Relaxed surfaces of La3TeN (Pnma)

Miller indices refer to the conventional cell with roughly a = 8.9 Å, b = 3.9 Å, c = 14.9 Å. A slab's termination, or an adsorbate's site, needn't be the most stable one. Unless it was free, the lattice is the bulk crystal's, which may come from another functional.

A (101) slab (24 La, 8 N and 8 Te atoms, net moment 6.3 μB), relaxed in r2SCAN+rVV10:
40
Lattice="4.0437 0 0 0 17.2324 0 0 0 30.7843" pbc="T T F"
La 3.033 1.222 7.99
Te 1.011 3.761 8.548
La 1.011 7.034 8.997
La 1.011 15.617 9.044
Te 3.033 13.138 9.844
N 3.033 17.044 9.823
N 3.033 7.198 10.376
La 3.033 9.784 10.508
La 1.011 1.289 10.979
La 3.033 4.707 10.95
La 3.033 15.863 12.105
N 1.011 10.014 12.199
La 1.011 7.498 12.328
La 1.011 12.433 12.276
N 1.011 0.088 13.19
Te 1.011 4.214 13.53
La 3.033 1.559 13.947
La 3.033 9.992 13.963
Te 3.033 13.5 14.645
La 1.011 16.067 15.269
La 3.033 5.911 15.515
Te 1.011 8.479 16.139
La 1.011 3.188 16.838
La 1.011 11.987 16.821
Te 3.033 0.532 17.255
N 3.033 4.659 17.594
La 3.033 9.546 18.509
La 3.033 14.481 18.457
N 3.033 11.965 18.585
La 1.011 6.116 18.679
La 1.011 0.039 19.834
La 3.033 3.458 19.805
La 1.011 12.195 20.276
N 1.011 14.78 20.408
Te 1.011 8.841 20.941
N 1.011 4.935 20.961
La 3.033 6.362 21.74
La 3.033 14.945 21.788
Te 3.033 0.986 22.236
La 1.011 3.524 22.794

A (210) slab (48 La, 16 N and 16 Te atoms, net moment 24.1 μB), relaxed in r2SCAN+rVV10:
80
Lattice="12.1326 0 0 0 14.6683 0 0 0 27.0952" pbc="T T F"
Te 4.361 9.853 7.816
Te 10.428 12.149 7.816
La 7.547 10.47 8.267
La 1.48 11.533 8.267
La 10.509 8.66 8.467
La 4.443 13.343 8.467
La 1.781 7.591 8.752
La 7.847 14.412 8.752
N 8.199 8.265 9.031
N 2.133 13.737 9.031
N 5.641 0.605 9.306
N 11.708 6.729 9.306
La 5.911 7.355 9.396
La 11.977 14.648 9.396
La 3.051 1.416 9.872
Te 9.87 2.559 9.851
La 6.539 2.793 9.881
La 0.472 4.541 9.881
Te 3.804 4.775 9.851
La 9.117 5.919 9.872
Te 1.639 9.849 11.039
Te 7.705 12.153 11.039
La 4.881 10.389 11.09
La 10.947 11.614 11.09
La 8.172 8.851 11.576
La 2.106 13.151 11.576
La 11.5 7.457 11.777
N 5.659 8.089 11.786
N 11.726 13.914 11.786
La 5.433 14.546 11.777
La 9.331 0.087 12.286
N 3.015 0.749 12.308
N 9.082 6.585 12.308
La 3.265 7.247 12.286
La 0.539 1.441 12.689
La 6.605 5.893 12.689
La 3.909 2.993 12.885
La 9.976 4.341 12.885
Te 7.185 2.554 13.09
Te 1.119 4.781 13.09
Te 11.014 9.888 14.005
Te 4.948 12.115 14.005
La 2.157 10.327 14.21
La 8.223 11.675 14.21
La 5.527 8.776 14.406
La 11.593 13.227 14.406
La 8.868 7.421 14.809
N 3.051 8.083 14.787
N 9.117 13.919 14.787
La 2.801 14.581 14.809
La 6.699 0.122 15.319
N 0.407 0.754 15.309
N 6.473 6.58 15.309
La 0.633 7.212 15.319
La 10.027 1.517 15.519
La 3.961 5.817 15.519
La 1.185 3.054 16.005
La 7.252 4.28 16.005
Te 4.427 2.515 16.056
Te 10.493 4.819 16.056
La 3.015 8.75 17.223
Te 8.329 9.893 17.244
La 11.66 10.128 17.214
La 5.594 11.875 17.214
Te 2.263 12.109 17.244
La 9.082 13.253 17.223
La 0.156 0.021 17.699
La 6.222 7.313 17.699
N 0.425 7.94 17.789
N 6.491 14.063 17.789
N 10 0.931 18.064
N 3.934 6.403 18.064
La 4.286 0.257 18.343
La 10.352 7.078 18.343
La 7.69 1.326 18.628
La 1.624 6.008 18.628
La 10.652 3.136 18.828
La 4.586 4.198 18.828
Te 1.705 2.519 19.279
Te 7.771 4.815 19.279

A (103) slab (36 La, 12 N and 12 Te atoms, net moment 10.1 μB), relaxed in r2SCAN+rVV10:
60
Lattice="4.0437 0 0 0 30.8433 0 0 0 27.1583" pbc="T T F"
La 3.033 0.016 7.815
La 1.011 12.381 7.872
La 1.011 27.721 7.861
N 3.033 13.796 8.034
La 1.011 3.174 8.093
La 1.011 15.761 8.219
La 1.011 7.997 8.97
N 3.033 28.571 8.954
N 1.011 1.093 9.073
Te 1.011 19.562 9.079
Te 1.011 24.638 9.148
Te 3.033 5.459 9.496
Te 3.033 10.44 9.76
La 3.033 22.051 9.763
La 3.033 13.976 10.523
La 1.011 29.82 10.507
N 1.011 15.742 10.569
La 3.033 17.457 10.562
La 3.033 1.92 10.703
La 3.033 26.725 10.714
La 1.011 4.97 12.069
N 3.033 21.925 12.15
La 3.033 7.979 12.178
La 1.011 11.064 12.264
La 1.011 20.31 12.316
La 1.011 23.708 12.406
La 1.011 15.722 13.093
Te 1.011 27.601 13.202
Te 1.011 1.764 13.339
N 3.033 5.81 13.494
N 1.011 9.122 13.664
Te 3.033 13.168 13.819
Te 3.033 18.174 13.956
La 3.033 30.053 14.066
La 3.033 22.067 14.752
La 3.033 25.465 14.842
La 3.033 3.868 14.894
La 1.011 6.953 14.98
N 1.011 23.85 15.009
La 3.033 9.962 15.089
La 1.011 19.05 16.444
La 1.011 13.012 16.455
La 1.011 0.956 16.635
La 1.011 28.318 16.596
N 3.033 30.033 16.589
La 3.033 15.955 16.651
Te 1.011 4.492 17.399
La 1.011 23.724 17.395
Te 1.011 9.473 17.662
Te 3.033 21.137 18.011
N 3.033 13.839 18.085
Te 3.033 26.213 18.079
La 3.033 6.935 18.189
N 1.011 17.204 18.204
La 3.033 30.014 18.939
N 1.011 1.135 19.124
La 3.033 11.757 19.065
La 3.033 2.551 19.286
La 1.011 14.916 19.343
La 3.033 18.054 19.297

A (212) slab (48 La, 16 N and 16 Te atoms, net moment 16 μB), relaxed in r2SCAN+rVV10:
80
Lattice="12.1326 0 0 5.3909 15.8589 0 0 0 26.2418" pbc="T T F"
La 6.541 1.584 7.836
Te 3.471 5.986 8.241
La 9.955 2.731 8.262
La 12.27 6.408 8.411
La 6.015 7.997 8.724
La 7.297 11.126 8.731
Te 9.856 13.549 8.689
Te 9.353 8.048 8.792
La 15.978 12.16 8.927
N 4.75 2.168 9.009
N 5.049 10.089 8.969
La 2.524 2.783 9.183
La 11.395 10.597 9.229
N 7.938 2.985 9.259
La 14.592 9.097 9.26
N 13.678 11.56 9.289
La 13.033 13.878 9.351
La 6.987 15.117 9.621
Te 15.878 15.603 9.633
La 5.776 3.952 10.268
La 9.425 5.157 10.737
La 4.781 0.5 10.831
N 2.272 1.071 11.068
Te 12.768 4.79 11.125
La 8.158 1.669 11.379
La 3.318 6.58 11.539
La 4.792 9.878 11.568
Te 6.98 12.447 11.612
Te 6.633 6.845 11.735
N 11.105 10.446 11.731
La 12.037 8.05 11.805
N 14.51 8.852 11.788
La 8.666 9.46 11.833
La 11.99 1.642 11.896
La 13.606 11.227 11.901
La 10.252 12.743 11.907
N 5.723 2.325 12.249
La 16.293 14.042 12.482
Te 13.027 14.537 12.582
La 3.195 2.837 12.899
La 7.587 15.314 13.343
Te 9.888 3.613 13.659
La 6.621 4.108 13.76
N 17.192 15.826 13.992
La 5.533 0.649 14.346
La 12.663 5.408 14.335
La 9.309 6.923 14.341
La 14.248 8.691 14.409
La 10.877 10.101 14.437
N 11.809 7.705 14.51
N 8.405 9.299 14.454
Te 4.149 11.306 14.507
Te 3.802 5.703 14.63
La 5.989 8.273 14.674
La 7.464 11.57 14.702
La 9.366 0.623 14.863
Te 10.146 13.361 15.117
N 3.119 1.22 15.174
La 0.61 1.792 15.411
La 13.489 12.994 15.505
La 5.005 14.198 15.974
Te 7.036 2.547 16.609
La 3.795 3.034 16.621
La 9.882 4.273 16.891
N 9.236 6.59 16.953
La 11.519 7.553 17.013
La 8.322 9.053 16.981
N 14.976 15.165 16.983
La 8.258 15.368 17.058
N 0.641 0.124 17.233
La 6.936 5.991 17.314
N 5.733 8.062 17.272
Te 13.561 10.103 17.45
La 3.484 7.024 17.511
La 4.767 10.154 17.518
Te 13.058 4.602 17.553
La 10.645 11.742 17.83
Te 7.311 12.165 18
La 12.959 15.42 17.98
La 10.982 0.708 18.406

A (102) slab (24 La, 8 N and 8 Te atoms, net moment 5.2 μB), relaxed in r2SCAN+rVV10:
40
Lattice="4.0437 0 0 0 23.2882 0 0 0 26.195" pbc="T T F"
Te 1.011 20.771 8.159
La 1.011 5.781 8.311
La 3.033 15.308 8.526
La 3.033 8.833 8.884
Te 1.011 2.482 9.007
N 1.011 16.487 9.02
La 3.033 18.461 9.219
La 3.033 23.107 9.191
N 3.033 6.403 9.597
La 1.011 11.841 9.721
N 1.011 9.616 10.379
La 3.033 4.246 10.908
La 1.011 7.294 11.313
La 1.011 20.961 11.4
Te 3.033 13.733 11.484
La 1.011 16.392 11.476
N 3.033 22.652 11.535
La 1.011 1.017 12.079
La 3.033 10.203 12.126
Te 3.033 18.674 12.656
Te 1.011 4.614 13.539
La 1.011 13.085 14.069
La 3.033 22.271 14.116
N 1.011 0.636 14.66
La 3.033 6.896 14.719
Te 1.011 9.555 14.711
La 3.033 2.327 14.795
La 3.033 15.994 14.882
La 1.011 19.042 15.287
N 3.033 13.672 15.816
La 3.033 11.447 16.474
N 1.011 16.885 16.598
La 1.011 0.181 17.004
La 1.011 4.827 16.976
N 3.033 6.801 17.175
Te 3.033 20.807 17.188
La 1.011 14.455 17.311
La 1.011 7.98 17.669
La 3.033 17.507 17.884
Te 3.033 2.517 18.036

A (113) slab (48 La, 16 N and 16 Te atoms, net moment 9.3 μB), relaxed in r2SCAN+rVV10 with the first 36 atoms held:
80
Lattice="9.9069 0 0 -4.9553 18.3795 0 0 0 27.8068" pbc="T T F"
N -1.712 12.931 11.693
Te 4.333 8.634 11.835
Te -1.445 5.782 11.995
La 2.998 17.267 12.055
La 6.035 11.488 12.168
La 8.513 2.456 12.287
La 1.127 7.915 12.271
La 1.419 0.476 12.369
La 1.882 3.972 12.492
La 4.695 1.992 12.573
La -2.781 14.913 12.59
La 2.217 11.34 12.693
La 5.255 5.561 12.806
Te -0.209 17.046 12.866
Te 3.919 14.194 13.025
N 0.058 9.897 13.168
N 9.022 0.294 13.715
La -2.246 8.652 13.712
N 2.535 1.93 14.092
La -1.058 11.952 14.095
N 6.544 10.707 14.639
Te 2.683 6.41 14.781
Te 6.811 3.558 14.941
La 1.347 15.043 15.001
La 4.385 9.264 15.114
La 6.862 0.232 15.233
La -0.524 5.69 15.217
La 4.72 16.632 15.315
La 0.231 1.748 15.438
La 5.475 12.689 15.536
La -1.911 18.148 15.52
La 0.567 9.116 15.639
La 3.605 3.336 15.752
Te -1.86 14.822 15.812
Te 2.269 11.97 15.972
N -1.593 7.673 16.114
La 0.926 13.281 8.161
Te 6.037 10.9 8.785
Te 0.52 8.026 8.968
La -0.216 1.109 9.099
N -0.348 14.883 9.122
La 0.164 4.628 9.394
N 5.65 6.285 9.366
La 2.89 10.278 9.356
La -2.34 13.619 9.386
La 3.013 2.536 9.599
La 6.346 4.138 9.594
La -0.785 17.025 9.593
La 3.403 6.061 9.662
La 7.045 7.881 9.746
La 3.91 13.541 9.848
Te 6.544 0.89 9.871
Te -4.153 16.432 9.978
N 1.684 12.112 10.213
N 0.742 2.461 10.723
La -0.565 10.817 10.757
N 4.189 4.081 11.115
La 0.556 14.1 11.437
La 6.046 6.504 16.369
N 2.413 16.523 16.691
La 7.167 9.787 17.05
N -4.047 18.143 17.084
N 4.919 8.491 17.594
Te 0.848 4.172 17.829
Te 5.013 1.334 17.935
La 2.692 7.063 17.959
La -0.443 12.722 18.061
La 3.199 14.543 18.145
La 7.387 3.578 18.214
La 0.256 16.466 18.213
La 3.589 18.068 18.208
La -0.965 6.985 18.421
N 0.952 14.319 18.441
La -3.469 15.976 18.412
La 3.712 10.326 18.451
La 1.866 1.115 18.708
N 6.95 5.721 18.685
Te 6.082 12.577 18.839
Te 0.565 9.703 19.022
La 5.676 7.322 19.646

A (013) slab (48 La, 16 N and 16 Te atoms, net moment 11.8 μB), relaxed in r2SCAN+rVV10:
80
Lattice="9.044 0 0 0 19.0348 0 0 0 28.6856" pbc="T T F"
Te 4.025 5.137 8.665
Te 0.497 14.655 8.665
La 2.729 8.093 8.973
La 1.793 17.61 8.973
La 2.051 2.58 9.342
La 2.471 12.098 9.342
N 2.731 0.526 9.633
N 1.791 10.043 9.633
La 0.042 5.792 9.729
La 4.48 15.309 9.729
La 8.679 9.256 10.047
La 4.887 18.774 10.047
La 6.504 3.581 10.108
La 7.062 13.099 10.108
Te 8.273 0.822 10.322
Te 5.293 10.339 10.322
La 6.041 7.023 10.613
La 7.525 16.54 10.613
N 1.377 7.437 10.913
N 3.145 16.954 10.913
N 7.611 5.137 11.584
N 5.955 14.654 11.584
La 2.931 5.745 11.935
La 1.591 15.262 11.935
Te 4.041 2.645 11.976
Te 0.481 12.163 11.976
La 2.512 9.449 12.155
La 2.01 18.967 12.155
La 0.179 3.366 12.656
La 4.343 12.883 12.656
La 8.848 6.878 13.01
La 4.718 16.395 13.01
La 6.52 0.938 13.205
La 7.046 10.456 13.205
La 6.168 4.573 13.646
La 7.398 14.09 13.646
Te 5.109 7.77 13.66
Te 8.457 17.287 13.66
N 1.449 5.131 14.051
N 3.073 14.649 14.051
N 7.595 2.6 14.634
N 5.971 12.117 14.634
La 2.876 3.159 15.039
Te 0.587 9.479 15.026
La 1.646 12.676 15.039
Te 3.935 18.996 15.026
La 2.524 6.793 15.481
La 1.998 16.311 15.481
La 0.196 0.854 15.676
La 4.326 10.371 15.676
La 8.865 4.365 16.029
La 4.701 13.883 16.029
La 7.034 7.8 16.531
La 6.532 17.317 16.531
Te 5.003 5.086 16.71
Te 8.563 14.603 16.71
La 6.113 1.987 16.751
La 7.453 11.504 16.751
N 1.433 2.594 17.101
N 3.089 12.112 17.101
N 7.667 0.294 17.772
N 5.899 9.812 17.772
La 3.003 0.708 18.073
La 1.519 10.226 18.073
Te 0.771 6.91 18.363
Te 3.751 16.427 18.363
La 2.54 4.15 18.578
La 4.157 7.992 18.639
La 1.982 13.667 18.578
La 0.365 17.51 18.639
La 9.002 1.94 18.956
La 4.564 11.457 18.956
N 6.313 7.205 19.053
N 7.253 16.723 19.053
La 6.993 5.151 19.344
La 6.573 14.668 19.344
La 7.251 9.156 19.713
La 6.315 18.673 19.713
Te 5.019 2.594 20.021
Te 8.547 12.111 20.021

A (001) slab (12 La, 4 N and 4 Te atoms, net moment 2.9 μB), relaxed in r2SCAN+rVV10:
20
Lattice="4.0437 0 0 0 9.044 0 0 0 28.7523" pbc="T T F"
La 1.011 7.154 7.908
Te 3.033 0.642 8.295
La 3.033 4.274 9.221
N 1.011 5.924 9.878
La 1.011 1.606 10.621
La 3.033 7.384 10.849
N 3.033 3.141 11.439
La 1.011 4.719 12.119
Te 1.011 8.403 13.296
La 3.033 1.973 13.589
La 3.033 6.495 15.164
Te 1.011 3.88 15.456
La 1.011 0.197 16.634
N 3.033 7.663 17.314
La 3.033 2.862 17.903
La 1.011 6.128 18.131
N 1.011 1.402 18.874
La 3.033 8.796 19.531
Te 3.033 5.164 20.458
La 1.011 2.632 20.844

A (011) slab (36 La, 12 N and 12 Te atoms, net moment 8.2 μB), relaxed in r2SCAN+rVV10:
60
Lattice="9.044 0 0 0 15.2155 0 0 0 26.9213" pbc="T T F"
La 6.96 5.567 7.818
La 6.606 13.175 7.818
La 3.142 0.287 8.757
La 1.381 7.895 8.757
N 5.784 6.964 8.881
N 7.782 14.572 8.881
Te 5.363 2.797 9.045
Te 8.203 10.405 9.045
La 8.881 1.433 9.134
La 4.685 9.041 9.134
Te 0.636 4.863 9.689
Te 3.886 12.471 9.689
La 4.255 5.762 10.315
La 0.267 13.37 10.315
N 1.467 0.378 10.664
N 3.055 7.985 10.664
La 7.418 7.458 10.754
La 6.148 15.066 10.754
La 2.647 2.586 11.271
La 1.875 10.194 11.271
La 7.134 3.961 11.66
La 6.432 11.569 11.66
N 5.931 6.019 12.28
N 7.635 13.627 12.28
La 1.609 6.724 12.438
La 2.913 14.331 12.438
La 8.888 0.576 12.884
La 4.678 8.183 12.884
Te 5.172 1.735 13.232
Te 8.394 9.343 13.232
Te 0.65 3.723 13.69
Te 3.872 11.331 13.69
La 4.366 4.883 14.037
La 0.156 12.49 14.037
La 7.435 6.343 14.483
La 6.131 13.95 14.483
N 3.113 7.047 14.641
N 1.409 14.655 14.641
La 2.612 1.498 15.261
La 1.91 9.105 15.261
La 7.169 2.872 15.651
La 6.397 10.48 15.651
La 1.626 5.608 16.167
La 2.896 13.215 16.167
N 5.989 5.081 16.257
N 7.577 12.688 16.257
La 4.789 7.304 16.606
La 8.777 14.912 16.606
Te 5.158 0.596 17.233
Te 8.408 8.203 17.233
La 4.359 4.026 17.787
La 0.163 11.633 17.787
Te 0.841 2.662 17.876
Te 3.681 10.269 17.876
N 3.26 6.102 18.041
N 1.262 13.71 18.041
La 7.664 5.171 18.164
La 5.903 12.779 18.164
La 2.084 7.499 19.103
La 2.438 15.107 19.103

A (010) slab (36 La, 12 N and 12 Te atoms, net moment 13.8 μB), relaxed in r2SCAN+rVV10:
60
Lattice="9.044 0 0 0 14.6683 0 0 0 25.7492" pbc="T T F"
La 2.206 9.865 7.617
La 6.728 12.137 7.617
Te 5.144 2.582 7.71
Te 0.622 4.752 7.71
La 3.032 0.033 7.909
La 7.554 7.301 7.909
La 8.734 1.334 7.963
La 4.212 6 7.963
N 3.151 8.064 8.354
N 7.673 13.938 8.354
N 1.428 0.715 9.648
N 5.95 6.619 9.648
Te 8.402 9.902 9.664
Te 3.88 12.101 9.664
La 2.578 3.013 9.824
La 7.1 4.321 9.824
La 6.075 0.18 9.985
La 1.553 7.154 9.985
La 4.77 8.847 9.998
La 0.248 13.155 9.998
La 7.412 7.406 11.826
La 1.947 10.271 11.834
La 6.469 11.732 11.834
La 2.89 14.596 11.826
La 8.858 1.436 11.887
Te 5.126 2.624 11.911
Te 0.604 4.71 11.911
La 4.336 5.898 11.887
N 3.095 8.142 11.868
N 7.617 13.86 11.868
Te 8.44 9.958 13.838
Te 3.918 12.045 13.838
La 6.154 0.072 13.923
N 1.427 0.808 13.881
La 2.575 2.937 13.915
La 7.097 4.397 13.915
N 5.949 6.526 13.881
La 1.632 7.262 13.923
La 4.708 8.77 13.863
La 0.186 13.232 13.863
La 8.796 1.513 15.751
La 4.274 5.821 15.751
La 7.491 7.514 15.764
La 2.969 14.489 15.764
La 1.944 10.347 15.926
La 6.466 11.655 15.926
Te 5.164 2.568 16.086
Te 0.642 4.766 16.086
N 3.094 8.049 16.102
N 7.616 13.954 16.102
N 1.371 0.73 17.395
N 5.893 6.604 17.395
La 1.49 7.367 17.84
La 4.832 8.668 17.786
La 0.31 13.335 17.786
La 6.012 14.635 17.84
Te 8.422 9.916 18.039
Te 3.9 12.086 18.039
La 2.316 2.531 18.132
La 6.838 4.803 18.132

A (112) slab (48 La, 16 N and 16 Te atoms, net moment 13.9 μB), relaxed in r2SCAN+rVV10 with the first 30 atoms held:
80
Lattice="9.9069 0 0 3.301 16.4216 0 0 0 28.9745" pbc="T T F"
Te 8.047 14.659 12.076
La 5.475 12.512 12.187
La 4.385 9.066 12.387
Te 2.683 6.199 12.571
N 12.323 16.413 12.62
N 2.535 1.669 12.696
Te 12.175 11.882 12.745
La 10.474 9.015 12.929
La 9.383 5.569 13.129
Te 6.811 3.422 13.24
N 8.314 7.68 13.656
La 6.862 0.202 14.124
La 10.138 1.731 14.054
La 3.605 3.35 14.078
La 7.198 9.868 14.199
La 6.01 6.553 14.415
La 9.603 13.072 14.536
La 6.346 16.219 14.489
La 3.07 14.691 14.56
N 4.894 8.741 14.958
Te 6.397 13 15.374
La 3.825 10.852 15.485
La 2.734 7.407 15.684
Te 1.032 4.54 15.869
N 10.673 14.753 15.917
N 0.885 0.009 15.994
Te 10.525 10.222 16.042
La 8.823 7.355 16.227
La 7.733 3.91 16.426
Te 5.161 1.762 16.537
La 0.304 0.14 8.134
La 9.263 10.108 8.143
Te 6.911 0.019 8.601
N 7.937 11.86 8.721
La 7.776 14.039 8.853
Te 4.372 7.906 9.147
La 5.973 10.664 9.261
Te 4.23 13.539 9.289
N 0.603 1.441 9.742
La 2.292 10.694 9.735
La 11.149 7.367 9.835
Te 8.755 5.122 9.869
N 4.021 3.423 10.377
N 9.965 9.316 10.373
La 5.368 5.087 10.611
La 1.76 3.284 10.785
La 8.421 1.828 10.91
La 4.728 1.354 10.955
La 7.693 8.149 11.115
La 11.372 14.647 11.117
La 8.821 11.483 11.22
La 4.712 16.164 11.473
N 6.525 10.35 11.653
N 6.688 6.072 16.971
La 8.481 0.083 17.355
La 4.424 4.92 17.426
La 8.449 14.97 17.408
La 1.871 1.7 17.456
La 5.535 8.273 17.499
La 7.919 11.316 17.764
La 11.304 13.016 17.798
La 4.689 14.557 17.789
N 3.267 7.089 18.25
La 2.083 9.218 18.786
Te 4.698 11.289 18.76
La 10.968 5.8 18.862
N 8.986 13.203 19.123
Te 9.073 2.894 19.297
N 12.404 14.818 19.312
La 7.3 5.774 19.355
Te 8.858 8.572 19.454
La 5.704 2.411 19.751
Te 3.383 0.03 19.931
N 5.307 4.62 19.856
La 3.986 6.377 20.474
La 6.793 13.289 20.457
La 10.119 14.979 20.458
La 0.193 0.042 20.668
La 9.687 11.582 20.806
La 3.039 13.028 20.951
